Relaxed structures: R-3m PtCoO2(0001) on F-43m ZnS(111)A

7 cells of PtCoO2(0001) on 4 of ZnS(111)A, with [5-4-10] along [10-1]; the film is strained by +2.0% and +2.0% in the plane and −0.6% along its normal. The learned potential PET-MAD placed the film on the substrate, for up to three pairs of terminations. DFT then relaxed up to 6 Å on each side of the interface, with the rest of the substrate held and the rest of the film rigid, and the same atoms of each slab alone.

The interface (14 Co, 28 O, 14 Pt, 32 S and 32 Zn atoms), relaxed in r2SCAN+rVV10:
120
Lattice="7.595 0 0 -3.7975 6.5775 0 0 0 48" pbc="T T F"
Zn -0.002 6.574 6.716
S 3.798 4.388 7.449
S 1.969 1.057 7.534
S 5.622 1.058 7.526
S 0.003 4.468 7.546
Zn -0.002 2.191 8.117
Zn 3.796 2.352 8.429
Zn -2.036 5.405 8.434
Zn 2.04 5.409 8.432
S 0 2.194 10.524
S 3.797 2.2 10.727
S -1.904 5.479 10.733
S 1.905 5.481 10.729
Zn 0.001 0.033 11.444
Zn 3.798 0.003 11.45
Zn -1.873 3.274 11.442
Zn 1.873 3.276 11.441
S 0 0 13.769
S 3.798 0 13.769
S -1.899 3.289 13.769
S 1.899 3.289 13.769
Zn 1.899 1.096 14.544
Zn 5.696 1.096 14.544
Zn 0 4.385 14.544
Zn 3.797 4.385 14.544
S 1.899 1.096 16.869
S 5.696 1.096 16.869
S 0 4.385 16.869
S 3.797 4.385 16.869
Zn 0 2.192 17.645
Zn 3.797 2.192 17.645
Zn -1.899 5.481 17.645
Zn 1.899 5.481 17.645
S 0 2.192 19.97
S 3.797 2.192 19.97
S -1.899 5.481 19.97
S 1.899 5.481 19.97
Zn 0 0 20.745
Zn 3.798 0 20.745
Zn -1.899 3.289 20.745
Zn 1.899 3.289 20.745
S 0 0 23.071
S 3.798 0 23.071
S -1.899 3.289 23.071
S 1.899 3.289 23.071
Zn 1.899 1.096 23.846
Zn 5.696 1.096 23.846
Zn 0 4.385 23.846
Zn 3.797 4.385 23.846
S 5.753 1.109 26.148
S 1.81 1.08 26.173
S 3.782 4.348 26.17
S -0.062 4.367 26.225
Zn 3.77 2.101 26.759
Zn 1.848 5.476 26.847
Zn -1.957 5.496 27.02
Zn -0.004 2.197 27.169
S 3.927 1.81 29.078
S 2.431 5.8 29.087
S -1.926 5.647 29.41
S 0.136 2.256 29.556
Zn 2.71 3.657 29.616
Zn 0.284 6.09 29.642
Zn 5.579 3.324 29.709
Pt 3.729 1.254 31.497
Pt 1.32 2.883 31.527
Pt 2.071 5.742 31.493
Pt -2.744 6.535 31.528
Pt 6.513 1.848 31.569
Pt 4.092 3.891 31.611
Pt -0.777 4.805 31.559
O 3.661 1.042 33.539
O 2.024 5.717 33.54
O 0.936 0.08 33.556
O 6.344 1.941 33.583
O 1.503 2.914 33.563
O -0.673 4.762 33.586
O 4.206 3.842 33.694
Co 5.277 0.703 34.513
Co 0.399 1.646 34.512
Co 3.12 2.59 34.545
Co 0.95 4.465 34.516
Co 3.656 5.405 34.544
Co -1.227 6.347 34.504
Co -1.77 3.523 34.555
O 6.903 0.406 35.462
O 2.02 1.322 35.457
O 4.741 2.259 35.482
O -0.121 3.206 35.467
O 2.565 4.157 35.48
O -2.301 5.106 35.478
O 0.396 6.031 35.459
Pt 6.911 0.393 37.472
Pt 2.028 1.333 37.472
Pt 4.74 2.272 37.472
Pt -0.142 3.212 37.472
Pt 2.571 4.152 37.472
Pt -2.312 5.091 37.472
Pt 0.4 6.031 37.472
O 6.908 0.392 39.443
O 2.026 1.332 39.443
O 4.738 2.272 39.443
O -0.144 3.211 39.443
O 2.568 4.151 39.443
O -2.314 5.091 39.443
O 0.398 6.03 39.443
Co 0.942 0.081 40.418
Co 3.655 1.021 40.418
Co 6.367 1.96 40.418
Co 1.485 2.9 40.418
Co 4.197 3.84 40.418
Co -0.685 4.779 40.418
Co 2.027 5.719 40.418
O 5.283 0.709 41.266
O 0.4 1.648 41.266
O 3.113 2.588 41.266
O -1.77 3.528 41.266
O 0.943 4.467 41.266
O 3.655 5.407 41.266
O -1.227 6.346 41.266

The strained slab of R-3m PtCoO2(0001) alone (14 Co, 28 O and 14 Pt atoms), relaxed in r2SCAN+rVV10:
56
Lattice="7.595 0 0 -3.7975 6.5775 0 0 0 23.04" pbc="T T F"
Pt -0.274 0.771 6.681
Pt 2.439 1.712 6.682
Pt 5.151 2.651 6.682
Pt 0.268 3.591 6.682
Pt 2.981 4.53 6.682
Pt -1.901 5.47 6.682
Pt 0.811 6.41 6.682
O -0.275 0.767 8.703
O 2.437 1.707 8.703
O 5.15 2.647 8.703
O 0.267 3.586 8.703
O 2.979 4.526 8.703
O -1.902 5.465 8.703
O 0.809 6.405 8.703
Co 1.352 0.454 9.644
Co 4.065 1.393 9.644
Co -0.818 2.333 9.644
Co 1.895 3.272 9.645
Co 4.607 4.213 9.644
Co -0.275 5.152 9.645
Co 2.437 6.092 9.644
O 2.98 0.14 10.593
O 5.692 1.08 10.593
O 0.81 2.02 10.593
O 3.523 2.96 10.593
O -1.36 3.899 10.593
O 1.353 4.839 10.593
O 4.064 5.778 10.593
Pt 2.978 0.14 12.594
Pt 5.691 1.08 12.594
Pt 0.808 2.02 12.594
Pt 3.521 2.959 12.594
Pt -1.362 3.899 12.594
Pt 1.351 4.839 12.594
Pt 4.063 5.778 12.594
O 2.976 0.14 14.565
O 5.688 1.08 14.565
O 0.806 2.019 14.565
O 3.518 2.959 14.565
O -1.364 3.898 14.565
O 1.348 4.838 14.565
O 4.061 5.778 14.565
Co -0.278 0.768 15.54
Co 2.435 1.708 15.54
Co 5.147 2.648 15.54
Co 0.265 3.587 15.54
Co 2.977 4.527 15.54
Co -1.905 5.466 15.54
Co 0.807 6.406 15.54
O 1.35 0.456 16.388
O 4.063 1.396 16.388
O -0.82 2.335 16.388
O 1.893 3.275 16.388
O 4.605 4.215 16.388
O -0.277 5.154 16.388
O 2.435 6.094 16.388

The interface (14 Co, 28 O, 14 Pt, 32 S and 32 Zn atoms), relaxed in r2SCAN+rVV10:
120
Lattice="7.595 0 0 -3.7975 6.5775 0 0 0 50.4" pbc="T T F"
S 1.9 1.062 7.597
S -0.032 4.409 7.599
S 3.834 4.409 7.598
Zn 0.385 2.419 8.531
Zn 3.415 2.419 8.529
Zn 1.9 5.043 8.529
Zn -1.897 5.488 8.472
S -0.017 2.185 10.795
S 3.81 2.186 10.793
S -1.898 5.483 10.817
S 1.898 5.5 10.794
Zn -1.901 3.311 11.573
Zn 1.896 3.291 11.585
Zn -3.78 6.568 11.574
Zn -0.018 6.57 11.573
S 0 0 13.902
S 3.798 0 13.902
S -1.899 3.289 13.902
S 1.899 3.289 13.902
Zn 1.899 1.096 14.677
Zn 5.696 1.096 14.677
Zn 0 4.385 14.677
Zn 3.797 4.385 14.677
S 1.899 1.096 17.003
S 5.696 1.096 17.003
S 0 4.385 17.003
S 3.797 4.385 17.003
Zn 0 2.192 17.778
Zn 3.797 2.192 17.778
Zn -1.899 5.481 17.778
Zn 1.899 5.481 17.778
S 0 2.192 20.103
S 3.797 2.192 20.103
S -1.899 5.481 20.103
S 1.899 5.481 20.103
Zn 0 0 20.879
Zn 3.798 0 20.879
Zn -1.899 3.289 20.879
Zn 1.899 3.289 20.879
S 0 0 23.204
S 3.798 0 23.204
S -1.899 3.289 23.204
S 1.899 3.289 23.204
Zn 1.899 1.096 23.979
Zn 5.696 1.096 23.979
Zn 0 4.385 23.979
Zn 3.797 4.385 23.979
S 5.696 1.093 26.224
S 1.894 1.048 26.332
S -0.035 4.407 26.332
S 3.838 4.399 26.332
Zn -0.034 2.175 27.003
Zn 3.826 2.166 27.003
Zn 1.905 5.514 27.003
Zn -1.898 5.476 27.323
S -0.091 2.143 29.289
S 3.875 2.124 29.29
Zn 1.898 3.282 29.287
S 1.914 5.573 29.288
S -1.896 5.47 29.87
Zn 3.91 0.046 30.482
Zn 7.496 0.057 30.488
Zn 5.69 3.153 30.482
S 1.888 3.287 31.574
Pt 4.515 0.001 32.885
Pt 7.233 0.605 32.888
Pt 5.348 2.634 32.882
Pt 2.407 1.767 33.098
Pt 0.316 3.596 33.105
Pt 2.944 4.495 33.1
Pt -1.883 5.458 33.056
O -1.899 5.47 35.091
O -0.285 0.784 35.176
O 2.461 1.66 35.17
O 5.146 2.634 35.175
O 0.207 3.596 35.173
O 3.014 4.581 35.17
O 0.827 6.414 35.177
Co 1.34 0.46 36.086
Co 4.078 1.388 36.112
Co -0.833 2.332 36.114
Co 1.895 3.278 36.085
Co 4.615 4.205 36.085
Co -0.267 5.169 36.087
Co 2.441 6.113 36.114
O 2.977 0.136 37.045
O 0.825 2.023 37.043
O 3.518 2.978 37.042
O -1.367 3.913 37.045
O 1.344 4.833 37.043
O 4.077 5.785 37.044
O 5.692 1.085 37.062
Pt 2.979 0.145 39.044
Pt 5.692 1.085 39.044
Pt 0.809 2.024 39.044
Pt 3.522 2.964 39.044
Pt -1.361 3.904 39.044
Pt 1.352 4.843 39.044
Pt 4.064 5.783 39.044
O 2.977 0.145 41.015
O 5.69 1.084 41.015
O 0.807 2.024 41.015
O 3.52 2.963 41.015
O -1.363 3.903 41.015
O 1.35 4.843 41.015
O 4.062 5.782 41.015
Co -0.277 0.773 41.989
Co 2.436 1.713 41.989
Co 5.148 2.652 41.989
Co 0.266 3.592 41.989
Co 2.978 4.532 41.989
Co -1.904 5.471 41.989
Co 0.808 6.411 41.989
O 1.352 0.461 42.838
O 4.064 1.4 42.838
O -0.818 2.34 42.838
O 1.894 3.28 42.838
O 4.607 4.219 42.838
O -0.276 5.159 42.838
O 2.437 6.099 42.838

The interface (14 Co, 28 O, 14 Pt, 32 S and 32 Zn atoms), relaxed in r2SCAN+rVV10:
120
Lattice="7.595 0 0 -3.7975 6.5775 0 0 0 48" pbc="T T F"
S 1.9 1.062 6.643
S -0.032 4.409 6.645
S 3.834 4.409 6.644
Zn -1.897 5.488 7.518
Zn 0.385 2.419 7.577
Zn 3.415 2.419 7.575
Zn 1.9 5.043 7.575
S -0.017 2.185 9.841
S 3.81 2.186 9.839
S 1.898 5.5 9.84
S -1.898 5.483 9.863
Zn -1.901 3.311 10.619
Zn 1.896 3.291 10.631
Zn -3.78 6.568 10.62
Zn -0.018 6.57 10.619
S 0 0 12.948
S 3.798 0 12.948
S -1.899 3.289 12.948
S 1.899 3.289 12.948
Zn 1.899 1.096 13.723
Zn 5.696 1.096 13.723
Zn 0 4.385 13.723
Zn 3.797 4.385 13.723
S 1.899 1.096 16.049
S 5.696 1.096 16.049
S 0 4.385 16.049
S 3.797 4.385 16.049
Zn 0 2.192 16.824
Zn 3.797 2.192 16.824
Zn -1.899 5.481 16.824
Zn 1.899 5.481 16.824
S 0 2.192 19.149
S 3.797 2.192 19.149
S -1.899 5.481 19.149
S 1.899 5.481 19.149
Zn 0 0 19.925
Zn 3.798 0 19.925
Zn -1.899 3.289 19.925
Zn 1.899 3.289 19.925
S 0 0 22.25
S 3.798 0 22.25
S -1.899 3.289 22.25
S 1.899 3.289 22.25
Zn 1.899 1.096 23.025
Zn 5.696 1.096 23.025
Zn 0 4.385 23.025
Zn 3.797 4.385 23.025
S 5.765 1.066 25.293
S 3.765 4.492 25.336
S 1.863 1.032 25.37
S 0.008 4.376 25.418
Zn 3.734 2.264 25.739
Zn 0.014 2.192 26.248
Zn -1.887 5.411 26.294
Zn 1.854 5.507 26.309
S 4.634 1.903 27.776
S 0.156 2.078 28.591
S -1.961 5.288 28.633
S 1.967 5.462 28.668
S 3.583 1.874 29.527
Zn -1.689 3.159 29.542
Zn 1.779 3.382 29.587
Zn -0.048 6.099 29.696
Zn -3.686 6.526 29.725
O 0.749 0.895 31.484
O -1.418 2.873 31.494
O 1.361 3.763 31.503
O 4.037 4.753 31.526
O -0.771 5.691 31.53
O 5.67 0.032 31.551
O 3.51 1.913 31.683
Co 4.07 0.346 32.536
Co 6.745 1.271 32.466
Co 1.866 2.208 32.494
Co 4.585 3.187 32.509
Co -0.283 4.102 32.463
Co 2.428 5.045 32.476
Co -2.465 5.974 32.478
O 2.405 0.651 33.445
O 0.232 2.532 33.413
O 2.948 3.474 33.445
O -1.893 4.43 33.427
O 0.799 5.328 33.436
O 3.505 6.295 33.43
O 5.153 1.614 33.452
Pt 2.413 0.656 35.422
Pt 5.143 1.601 35.426
Pt 0.245 2.534 35.41
Pt 2.958 3.471 35.423
Pt -1.907 4.419 35.416
Pt 0.795 5.342 35.419
Pt 3.507 6.293 35.417
O 2.425 0.657 37.418
O 5.137 1.597 37.418
O 0.255 2.537 37.418
O 2.967 3.476 37.418
O -1.915 4.416 37.418
O 0.797 5.355 37.418
O 3.51 6.295 37.418
Co 5.68 0.031 38.358
Co 0.798 0.971 38.358
Co 3.51 1.91 38.358
Co -1.372 2.85 38.358
Co 1.34 3.789 38.358
Co 4.053 4.729 38.358
Co -0.83 5.669 38.358
O 4.052 0.344 39.276
O 6.764 1.284 39.276
O 1.882 2.224 39.276
O 4.594 3.163 39.276
O -0.288 4.103 39.276
O 2.424 5.043 39.276
O -2.458 5.982 39.276
Pt 4.039 0.353 41.35
Pt 6.751 1.293 41.35
Pt 1.869 2.232 41.35
Pt 4.581 3.172 41.35
Pt -0.301 4.112 41.35
Pt 2.411 5.051 41.35
Pt -2.471 5.991 41.35

The strained slab of R-3m PtCoO2(0001) alone (14 Co, 28 O and 14 Pt atoms), relaxed in r2SCAN+rVV10:
56
Lattice="7.595 0 0 -3.7975 6.5775 0 0 0 23.04" pbc="T T F"
O 5.703 0.032 6.637
O 0.82 0.971 6.637
O 3.533 1.911 6.637
O -1.35 2.851 6.637
O 1.363 3.79 6.637
O 4.075 4.73 6.637
O -0.807 5.67 6.636
Co 4.075 0.345 7.498
Co 6.788 1.285 7.499
Co 1.905 2.224 7.499
Co 4.618 3.164 7.499
Co -0.265 4.104 7.498
Co 2.448 5.043 7.499
Co -2.434 5.982 7.498
O 2.448 0.658 8.476
O 5.16 1.598 8.475
O 0.278 2.538 8.475
O 2.99 3.477 8.475
O -1.892 4.417 8.476
O 0.82 5.356 8.476
O 3.533 6.296 8.475
Pt 2.448 0.658 10.453
Pt 5.16 1.598 10.453
Pt 0.278 2.538 10.453
Pt 2.99 3.477 10.453
Pt -1.892 4.417 10.454
Pt 0.82 5.356 10.453
Pt 3.533 6.296 10.453
O 2.447 0.658 12.454
O 5.16 1.598 12.454
O 0.277 2.538 12.454
O 2.99 3.477 12.454
O -1.893 4.417 12.454
O 0.82 5.357 12.454
O 3.533 6.296 12.454
Co 5.703 0.032 13.395
Co 0.82 0.972 13.395
Co 3.533 1.911 13.395
Co -1.35 2.851 13.395
Co 1.363 3.791 13.395
Co 4.075 4.73 13.395
Co -0.807 5.67 13.395
O 4.074 0.346 14.312
O 6.787 1.285 14.312
O 1.904 2.225 14.312
O 4.617 3.164 14.312
O -0.266 4.104 14.312
O 2.447 5.044 14.312
O -2.436 5.983 14.312
Pt 4.061 0.354 16.387
Pt 6.774 1.294 16.387
Pt 1.891 2.234 16.387
Pt 4.604 3.173 16.387
Pt -0.279 4.113 16.387
Pt 2.434 5.053 16.387
Pt -2.449 5.992 16.387
